Relaxed point defects in Bi2O3 (Pccn)

Each is one defect in a periodic cell, named by the atoms that it adds and removes. Nearby atoms may have rearranged, and its site needn't be the most stable one. Unless it was free, the lattice is the bulk crystal's, which may come from another functional.

One interstitial Ni atom (Bi32NiO48, charge +2), loosely relaxed in r2SCAN:
81
Lattice="0 0 -11.2038 10.2353 0 -5.6019 0 -12.689 0" pbc="T T T"
O 9.683 -0.755 -15.833
Bi 10.022 -4.776 -15.06
Bi 7.926 -1.656 -15.076
O 7.139 -12.009 -15.027
O 6.679 -9.566 -14.201
O 8.992 -3.198 -13.932
Bi 5.337 -8.292 -13.193
O 9.574 -5.65 -13.106
O 8.297 -0.791 -13.07
Bi 7.595 -11.241 -13.029
O 4.47 -5.66 -12.837
O 5.778 -12.008 -12.198
Bi 7.934 -4.652 -12.243
Bi 2.736 -4.641 -12.157
Bi 10.074 -1.572 -12.24
O 1.883 -7.015 -12.07
O 6.638 -6.971 -12.051
Bi 4.906 -1.576 -12.148
O 6.458 -9.552 -11.429
O 1.245 -9.535 -11.28
Ni 5.124 -6.344 -11.207
O 9.005 -3.146 -11.129
O 3.81 -3.132 -10.979
O 3.613 -5.712 -10.36
Bi 5.356 -11.103 -10.263
O 8.357 -5.658 -10.337
O 9.669 -0.721 -10.267
Bi 0.186 -11.11 -10.163
Bi 2.316 -8.026 -10.171
Bi 7.52 -8.033 -10.25
O 4.487 -0.672 -10.213
O 5.776 -7.028 -9.576
O 7.078 -11.933 -9.387
Bi 10.055 -4.778 -9.446
Bi 7.944 -1.605 -9.441
Bi 2.675 -1.443 -9.377
O 1.968 -11.891 -9.339
O 0.684 -7.03 -9.294
Bi 4.931 -4.401 -9.221
O 6.55 -9.386 -8.592
O 1.271 -9.484 -8.474
O 8.988 -3.169 -8.342
O 3.607 -3.109 -8.206
Bi 5.336 -7.931 -7.475
O 4.479 -5.589 -7.451
O 9.62 -5.608 -7.477
O 8.331 -0.691 -7.481
Bi 7.501 -11.101 -7.433
O 3.129 -0.672 -7.381
Bi 2.341 -11.028 -7.334
Bi 0.242 -7.911 -7.341
O 7.021 -6.994 -6.666
Bi 7.899 -4.691 -6.677
O 5.761 -11.956 -6.581
O 0.583 -11.927 -6.574
Bi 4.873 -1.578 -6.585
Bi 10.057 -1.575 -6.638
O 1.982 -7.076 -6.486
Bi 2.777 -4.783 -6.481
O 6.278 -9.429 -5.787
O 1.293 -9.533 -5.664
O 8.974 -3.148 -5.539
O 3.988 -3.253 -5.417
Bi 7.49 -7.899 -4.722
O 8.28 -5.605 -4.714
Bi 0.204 -11.101 -4.567
Bi 5.394 -11.107 -4.618
O 4.504 -0.723 -4.621
Bi 2.362 -7.987 -4.522
O 3.243 -5.686 -4.539
O 5.784 -7.095 -3.755
Bi 2.762 -1.573 -3.77
O 1.929 -11.987 -3.72
O 0.633 -7.074 -3.733
Bi 4.925 -4.752 -3.722
O 1.265 -9.511 -2.861
O 3.71 -3.293 -2.612
Bi 2.312 -11.068 -1.758
Bi 0.188 -7.897 -1.762
O 3.182 -0.746 -1.815
O 0.591 -11.961 -0.933

One interstitial Ni atom (Bi32NiO48, charge +4, atomic moments summing to 1.8 μB), loosely relaxed in r2SCAN:
81
Lattice="0 0 -11.2038 10.2353 0 -5.6019 0 -12.689 0" pbc="T T T"
O 9.663 -0.728 -15.841
Bi 10.135 -4.837 -15.074
Bi 7.941 -1.685 -15.099
O 6.325 -9.532 -14.073
O 9.03 -3.206 -13.959
Bi 7.463 -11.185 -13.138
O 4.487 -5.637 -13.114
O 8.287 -0.742 -13.134
Bi 5.286 -7.852 -13.042
O 9.713 -5.592 -13.04
Bi 8.009 -4.523 -12.424
Bi 4.849 -1.75 -12.378
O 5.686 -12.042 -12.294
O 1.981 -7.104 -12.261
Bi 2.717 -4.847 -12.261
Bi 10.098 -1.448 -12.294
O 7.089 -7.049 -12.224
O 1.208 -9.486 -11.35
O 3.832 -3.218 -11.128
O 9.005 -3.086 -11.148
O 6.762 -9.897 -11.042
Bi 5.036 -11.375 -10.392
Bi 2.387 -7.971 -10.277
Bi 7.722 -7.446 -10.28
O 3.191 -5.66 -10.296
O 8.253 -5.421 -10.26
O 9.613 -0.621 -10.328
Bi 0.286 -11.081 -10.156
O 4.617 -0.811 -10.24
Ni 7.668 -9.983 -9.572
O 2.128 -11.906 -9.495
Bi 4.83 -4.604 -9.514
Bi 8.022 -1.72 -9.512
Bi 2.741 -1.57 -9.457
O 0.685 -7.082 -9.387
O 5.858 -7.145 -9.366
Bi 10.128 -4.779 -9.393
O 6.829 -11.527 -9.048
O 1.393 -9.52 -8.555
O 9.106 -3.117 -8.355
O 3.714 -3.215 -8.341
O 8.501 -9.752 -8.089
O 4.476 -5.599 -7.454
O 9.606 -5.633 -7.492
O 3.094 -0.768 -7.471
Bi 2.44 -11.089 -7.418
Bi 0.322 -7.982 -7.43
Bi 5.174 -7.634 -7.407
O 8.286 -0.765 -7.437
Bi 7.506 -11.428 -6.897
O 0.624 -11.902 -6.685
O 2.068 -7.113 -6.613
Bi 2.643 -4.784 -6.643
Bi 7.923 -4.74 -6.57
Bi 4.796 -1.661 -6.58
Bi 10.108 -1.576 -6.608
O 5.528 -12.058 -6.517
O 6.925 -6.995 -6.499
O 6.336 -9.639 -5.784
O 1.448 -9.546 -5.752
O 3.673 -3.197 -5.507
O 9.041 -3.168 -5.519
Bi 0.272 -11.021 -4.656
O 8.365 -5.668 -4.664
Bi 5.161 -11.148 -4.558
Bi 7.375 -8.032 -4.63
Bi 2.315 -7.915 -4.558
O 3.03 -5.591 -4.628
O 4.388 -0.763 -4.606
O 6.992 -11.985 -3.916
O 0.421 -7.157 -3.902
Bi 4.807 -4.721 -3.898
O 1.931 -11.99 -3.771
O 5.652 -7.11 -3.807
Bi 2.639 -1.607 -3.799
O 1.279 -9.527 -2.948
O 3.796 -3.179 -2.719
Bi 2.293 -11.116 -1.807
Bi 0.167 -8.036 -1.804
O 3.084 -0.785 -1.792
O 0.532 -11.933 -0.975

One interstitial Ni atom (Bi32NiO48), loosely relaxed in r2SCAN:
81
Lattice="0 0 -11.2038 10.2353 0 -5.6019 0 -12.689 0" pbc="T T T"
O 9.568 -0.687 -15.873
Bi 10.058 -4.708 -15.019
Bi 7.86 -1.59 -15.046
O 7.031 -12.001 -14.891
O 6.51 -9.478 -14.077
O 8.943 -3.167 -13.929
O 4.537 -5.595 -13.078
O 9.64 -5.618 -13.052
O 8.263 -0.747 -13.067
Bi 5.355 -7.947 -13.033
Bi 7.45 -11.151 -12.876
Bi 10.007 -1.616 -12.265
O 5.552 -11.867 -12.24
O 1.975 -7.065 -12.178
Bi 7.892 -4.801 -12.219
Bi 2.794 -4.746 -12.238
Bi 4.856 -1.562 -12.243
O 7.051 -7.069 -12.131
O 1.267 -9.492 -11.307
O 6.278 -9.478 -11.285
O 3.841 -3.153 -11.124
O 8.964 -3.195 -11.128
Bi 5.056 -11.004 -10.296
O 8.336 -5.657 -10.251
O 3.207 -5.615 -10.274
O 9.631 -0.804 -10.281
O 4.36 -0.645 -10.325
Bi 0.162 -11.053 -10.199
Bi 7.405 -7.973 -10.159
Bi 2.372 -7.939 -10.203
Ni 8.276 -12.275 -10.13
Bi 10.134 -4.871 -9.472
O 1.883 -11.976 -9.413
Bi 4.923 -4.71 -9.441
Bi 7.844 -1.949 -9.401
Bi 2.713 -1.608 -9.441
O 6.659 -11.935 -9.328
O 0.67 -7.037 -9.347
O 5.724 -7.013 -9.319
O 1.299 -9.501 -8.531
O 6.274 -9.463 -8.479
O 3.833 -3.154 -8.345
O 9.148 -3.246 -8.326
Bi 2.392 -11.099 -7.46
O 9.712 -5.684 -7.49
O 3.147 -0.721 -7.487
Bi 7.328 -11.051 -7.415
Bi 0.294 -7.911 -7.384
O 4.562 -5.538 -7.432
O 8.145 -0.875 -7.443
Bi 5.325 -7.851 -7.341
O 0.671 -11.922 -6.563
O 7.13 -7.088 -6.566
O 2.032 -7.009 -6.585
Bi 7.99 -4.786 -6.64
Bi 2.807 -4.67 -6.648
Bi 4.909 -1.516 -6.629
Bi 9.982 -1.547 -6.65
O 5.638 -11.926 -6.505
O 1.52 -9.469 -5.755
O 6.464 -9.556 -5.67
O 9.04 -3.201 -5.525
O 3.868 -3.128 -5.523
O 3.193 -5.552 -4.653
O 8.371 -5.636 -4.67
Bi 0.347 -10.905 -4.632
Bi 7.527 -7.959 -4.579
Bi 2.493 -7.855 -4.614
O 4.466 -0.685 -4.644
Bi 5.343 -11.062 -4.508
Bi 2.741 -1.601 -3.853
O 0.677 -7.117 -3.82
O 5.787 -7.052 -3.799
Bi 4.937 -4.697 -3.832
O 1.925 -11.983 -3.739
O 1.454 -9.48 -2.921
O 3.854 -3.143 -2.731
O 3.084 -0.763 -1.855
Bi 2.336 -11.145 -1.764
Bi 0.281 -7.988 -1.819
O 0.511 -11.89 -0.995

One interstitial Ni atom (Bi32NiO48, charge -2), loosely relaxed in r2SCAN:
81
Lattice="0 0 -11.2038 10.2353 0 -5.6019 0 -12.689 0" pbc="T T T"
O 9.665 -0.691 -15.969
Bi 7.949 -1.576 -15.102
O 7.103 -12.041 -15.006
Bi 10.094 -4.747 -15.014
O 6.534 -9.492 -14.089
O 9.017 -3.145 -13.948
Bi 8.211 -10.886 -13.401
Bi 5.182 -8.005 -13.164
O 8.437 -0.656 -13.196
O 4.575 -5.612 -13.056
O 9.627 -5.621 -13.065
O 3.286 -0.699 -12.985
O 6.904 -7.176 -12.254
Bi 7.817 -4.9 -12.257
O 2.059 -7.015 -12.155
Bi 2.875 -4.657 -12.236
Bi 9.971 -1.716 -12.225
Bi 5.015 -1.455 -12.063
O 5.709 -11.956 -11.82
O 1.502 -9.486 -11.328
O 8.708 -3.155 -11.171
Ni 7.501 -11.295 -11.134
O 5.301 -9.086 -11.08
O 3.871 -3.11 -11.059
Bi 10.111 -11.158 -10.263
Bi 0.352 -11.04 -10.295
Bi 7.128 -8.227 -10.311
O 8.308 -5.75 -10.345
Bi 2.495 -7.881 -10.183
O 3.27 -5.587 -10.249
O 9.554 -0.814 -10.241
Bi 4.967 -11.111 -10.03
O 4.459 -0.781 -10.038
Bi 9.984 -4.835 -9.473
O 6.911 -11.91 -9.352
O 0.674 -7.062 -9.414
Bi 2.698 -1.671 -9.355
Bi 7.811 -1.677 -9.423
O 1.954 -12.012 -9.293
Bi 4.954 -4.748 -9.33
O 5.761 -6.951 -9.175
O 1.364 -9.534 -8.509
O 6.222 -9.527 -8.441
O 8.856 -3.252 -8.374
O 3.754 -3.226 -8.252
Bi 0.2 -7.983 -7.468
O 9.654 -5.616 -7.471
O 8.269 -0.737 -7.479
Bi 7.395 -11.045 -7.386
O 3.079 -0.783 -7.353
Bi 2.26 -11.137 -7.288
Bi 5.35 -7.848 -7.267
O 4.519 -5.565 -7.331
Bi 10.053 -1.549 -6.711
O 0.478 -12.003 -6.592
O 5.689 -11.952 -6.551
O 1.898 -7.077 -6.587
O 7.192 -7.112 -6.557
Bi 7.938 -4.753 -6.603
Bi 4.874 -1.595 -6.601
Bi 2.742 -4.743 -6.55
O 6.515 -9.574 -5.661
O 1.017 -9.488 -5.729
O 9.077 -3.185 -5.57
O 3.836 -3.173 -5.477
Bi 2.256 -8.05 -4.636
Bi 7.537 -7.96 -4.551
O 3.168 -5.628 -4.602
O 8.363 -5.6 -4.629
O 4.589 -0.763 -4.61
Bi 5.4 -11.096 -4.511
O 2.112 -11.992 -3.862
O 5.754 -7.06 -3.935
Bi 4.918 -4.723 -3.841
Bi 2.812 -1.524 -3.754
O 0.641 -7.036 -3.728
O 1.355 -9.432 -2.92
O 3.896 -3.177 -2.671
Bi 2.46 -11.085 -1.967
Bi 0.328 -7.933 -1.732
O 0.75 -11.97 -1.073

One interstitial Ni atom (Bi32NiO48, charge -1, atomic moments summing to 0.7 μB), loosely relaxed in r2SCAN:
81
Lattice="0 0 -11.2038 10.2353 0 -5.6019 0 -12.689 0" pbc="T T T"
O 9.627 -0.704 -15.863
Bi 7.879 -1.567 -15.058
Bi 10.047 -4.698 -14.971
O 7.057 -11.976 -14.927
O 6.513 -9.467 -14.071
O 8.857 -3.196 -13.91
O 4.529 -5.597 -13.079
O 8.278 -0.714 -13.085
Bi 5.355 -7.943 -13.027
O 9.633 -5.591 -12.988
Bi 7.479 -11.136 -12.898
O 5.606 -11.896 -12.235
O 1.942 -7.04 -12.194
Bi 2.778 -4.753 -12.248
Bi 7.866 -4.762 -12.196
Bi 4.881 -1.599 -12.23
Bi 9.982 -1.591 -12.199
O 7.043 -7.066 -12.123
O 1.227 -9.45 -11.334
O 6.315 -9.505 -11.283
O 3.831 -3.16 -11.124
O 8.829 -3.096 -11.067
Bi 5.101 -11.048 -10.293
O 3.158 -5.617 -10.293
O 4.395 -0.677 -10.305
O 9.884 -0.549 -10.323
Bi 0.171 -11.055 -10.246
Bi 7.42 -7.987 -10.161
Bi 2.346 -7.904 -10.22
O 8.318 -5.638 -10.234
Ni 8.253 -12.517 -10.01
O 1.956 -11.915 -9.529
Bi 10.104 -4.85 -9.458
Bi 2.692 -1.591 -9.46
Bi 4.896 -4.705 -9.425
O 6.648 -12.029 -9.269
O 0.659 -7.008 -9.325
O 5.728 -7.042 -9.322
Bi 7.551 -2.086 -9.236
O 1.283 -9.472 -8.58
O 6.324 -9.491 -8.483
O 3.748 -3.175 -8.35
O 9.1 -3.237 -8.298
Bi 2.418 -11.044 -7.546
O 9.7 -5.693 -7.502
O 3.116 -0.706 -7.505
Bi 7.328 -11.102 -7.391
Bi 0.305 -7.914 -7.367
Bi 5.335 -7.883 -7.355
O 4.531 -5.559 -7.426
O 7.982 -0.948 -7.24
O 0.66 -11.849 -6.753
Bi 9.923 -1.554 -6.683
Bi 4.898 -1.518 -6.663
O 7.115 -7.088 -6.557
O 2.042 -6.994 -6.603
Bi 7.994 -4.782 -6.621
Bi 2.79 -4.669 -6.631
O 5.573 -11.903 -6.527
O 1.549 -9.456 -5.815
O 6.443 -9.557 -5.668
O 9.092 -3.221 -5.509
O 3.894 -3.135 -5.531
Bi 0.41 -11.038 -4.704
O 8.387 -5.651 -4.652
Bi 7.517 -7.976 -4.576
Bi 2.498 -7.878 -4.633
O 3.184 -5.54 -4.629
O 4.54 -0.714 -4.625
Bi 5.319 -11.089 -4.513
O 0.684 -7.098 -3.859
O 2.143 -11.934 -3.767
O 5.787 -7.053 -3.789
Bi 4.939 -4.692 -3.837
Bi 2.778 -1.561 -3.83
O 1.542 -9.44 -2.928
O 3.898 -3.123 -2.726
Bi 0.289 -8.011 -1.867
Bi 2.377 -11.121 -1.763
O 3.112 -0.766 -1.813
O 0.512 -11.861 -1.066

One interstitial Ni atom (Bi32NiO48, charge +1, atomic moments summing to 1 μB), loosely relaxed in r2SCAN:
81
Lattice="0 0 -11.2038 10.2353 0 -5.6019 0 -12.689 0" pbc="T T T"
O 9.675 -0.746 -15.833
Bi 7.926 -1.65 -15.062
O 7.133 -12.013 -14.991
Bi 10.041 -4.764 -15.048
O 6.659 -9.563 -14.154
O 8.997 -3.194 -13.925
Bi 5.347 -8.248 -13.112
O 9.597 -5.646 -13.096
O 8.296 -0.793 -13.055
Bi 7.584 -11.226 -12.998
O 4.423 -5.642 -12.956
O 5.772 -11.995 -12.184
Bi 2.724 -4.658 -12.189
Bi 7.925 -4.7 -12.226
Bi 4.902 -1.576 -12.182
Bi 10.065 -1.592 -12.228
O 1.872 -7.013 -12.087
O 6.775 -7.005 -12.046
O 6.466 -9.559 -11.377
O 1.265 -9.519 -11.288
Ni 5.129 -6.341 -11.204
O 8.997 -3.163 -11.119
O 3.799 -3.122 -11.031
O 3.483 -5.675 -10.361
O 8.386 -5.666 -10.32
O 9.655 -0.725 -10.261
Bi 0.197 -11.088 -10.177
Bi 5.36 -11.103 -10.227
Bi 2.335 -7.98 -10.183
Bi 7.537 -8.02 -10.217
O 4.492 -0.685 -10.225
O 5.834 -7.04 -9.452
O 7.079 -11.961 -9.371
O 1.966 -11.888 -9.352
Bi 10.07 -4.767 -9.432
Bi 7.93 -1.609 -9.428
Bi 2.68 -1.455 -9.411
O 0.661 -7.038 -9.312
Bi 4.915 -4.434 -9.295
O 6.504 -9.456 -8.552
O 1.265 -9.488 -8.482
O 8.993 -3.174 -8.33
O 3.606 -3.116 -8.253
Bi 5.35 -7.906 -7.466
O 4.476 -5.582 -7.477
O 9.616 -5.618 -7.474
O 8.327 -0.71 -7.466
Bi 7.497 -11.093 -7.41
Bi 0.22 -7.919 -7.359
O 3.13 -0.668 -7.416
Bi 2.337 -11.031 -7.345
Bi 7.897 -4.71 -6.656
O 5.763 -11.963 -6.563
O 0.587 -11.936 -6.573
O 7.037 -7.009 -6.601
Bi 4.858 -1.58 -6.605
Bi 10.056 -1.582 -6.632
O 1.953 -7.075 -6.507
Bi 2.76 -4.766 -6.541
O 1.284 -9.529 -5.672
O 6.372 -9.477 -5.744
O 3.89 -3.204 -5.46
O 8.977 -3.151 -5.531
Bi 7.501 -7.914 -4.663
O 8.307 -5.605 -4.697
Bi 0.204 -11.097 -4.572
Bi 5.404 -11.102 -4.598
O 3.221 -5.671 -4.603
O 4.498 -0.717 -4.64
Bi 2.363 -7.97 -4.547
Bi 2.764 -1.586 -3.793
O 1.933 -11.97 -3.736
O 0.643 -7.063 -3.73
O 5.783 -7.101 -3.727
Bi 4.908 -4.777 -3.737
O 1.267 -9.506 -2.873
O 3.756 -3.225 -2.652
Bi 2.33 -11.07 -1.775
Bi 0.189 -7.913 -1.772
O 3.183 -0.72 -1.832
O 0.606 -11.955 -0.941

One interstitial Ni atom (Bi32NiO48, charge +3, atomic moments summing to 0.9 μB), loosely relaxed in r2SCAN:
81
Lattice="0 0 -11.2038 10.2353 0 -5.6019 0 -12.689 0" pbc="T T T"
O 9.693 -0.757 -15.832
Bi 10.046 -4.779 -15.071
Bi 7.939 -1.673 -15.083
O 7.147 -12.031 -15.036
O 6.73 -9.579 -14.236
O 9.006 -3.211 -13.933
Bi 5.368 -8.342 -13.256
O 9.598 -5.641 -13.105
O 8.295 -0.813 -13.065
Bi 7.613 -11.282 -13.035
O 4.511 -5.654 -12.734
Bi 7.958 -4.629 -12.265
O 5.775 -12.02 -12.208
Bi 10.094 -1.573 -12.248
O 1.916 -7.015 -12.06
O 6.627 -6.999 -12.086
Bi 2.711 -4.617 -12.133
Bi 4.908 -1.574 -12.122
O 6.471 -9.561 -11.454
O 1.236 -9.533 -11.275
Ni 5.13 -6.341 -11.205
O 9.025 -3.147 -11.133
O 3.789 -3.121 -10.953
Bi 5.352 -11.107 -10.283
Bi 7.55 -8.064 -10.276
O 3.633 -5.683 -10.323
O 8.341 -5.665 -10.348
O 9.685 -0.73 -10.268
Bi 0.168 -11.108 -10.159
O 4.485 -0.661 -10.197
Bi 2.302 -8.05 -10.143
O 5.749 -7.028 -9.676
Bi 10.051 -4.795 -9.455
Bi 7.953 -1.623 -9.457
O 7.08 -11.922 -9.403
Bi 2.646 -1.4 -9.371
O 1.968 -11.868 -9.342
O 0.66 -7.041 -9.302
Bi 4.895 -4.341 -9.154
O 6.573 -9.335 -8.612
O 1.256 -9.47 -8.474
O 8.99 -3.171 -8.345
O 3.535 -3.101 -8.171
Bi 7.521 -11.134 -7.454
O 9.628 -5.6 -7.471
O 8.332 -0.686 -7.491
Bi 5.349 -7.983 -7.406
O 4.444 -5.589 -7.439
O 3.113 -0.651 -7.37
Bi 2.323 -11.009 -7.324
Bi 0.216 -7.903 -7.336
O 7.02 -6.975 -6.682
Bi 7.908 -4.67 -6.685
O 5.77 -11.957 -6.586
O 0.568 -11.924 -6.576
Bi 4.855 -1.561 -6.582
Bi 10.068 -1.568 -6.643
O 1.969 -7.084 -6.484
Bi 2.736 -4.812 -6.46
O 6.246 -9.395 -5.798
O 1.272 -9.539 -5.665
O 8.989 -3.141 -5.538
O 4.017 -3.286 -5.406
Bi 7.527 -7.868 -4.744
O 8.292 -5.597 -4.719
Bi 0.192 -11.112 -4.561
Bi 5.406 -11.12 -4.622
O 4.49 -0.723 -4.617
Bi 2.353 -8.01 -4.519
O 3.242 -5.706 -4.522
O 5.817 -7.092 -3.767
Bi 4.912 -4.698 -3.796
O 1.927 -11.995 -3.711
O 0.632 -7.08 -3.733
Bi 2.74 -1.545 -3.748
O 1.27 -9.509 -2.859
O 3.688 -3.345 -2.591
O 3.181 -0.758 -1.799
Bi 2.307 -11.056 -1.746
Bi 0.207 -7.884 -1.75
O 0.576 -11.95 -0.935
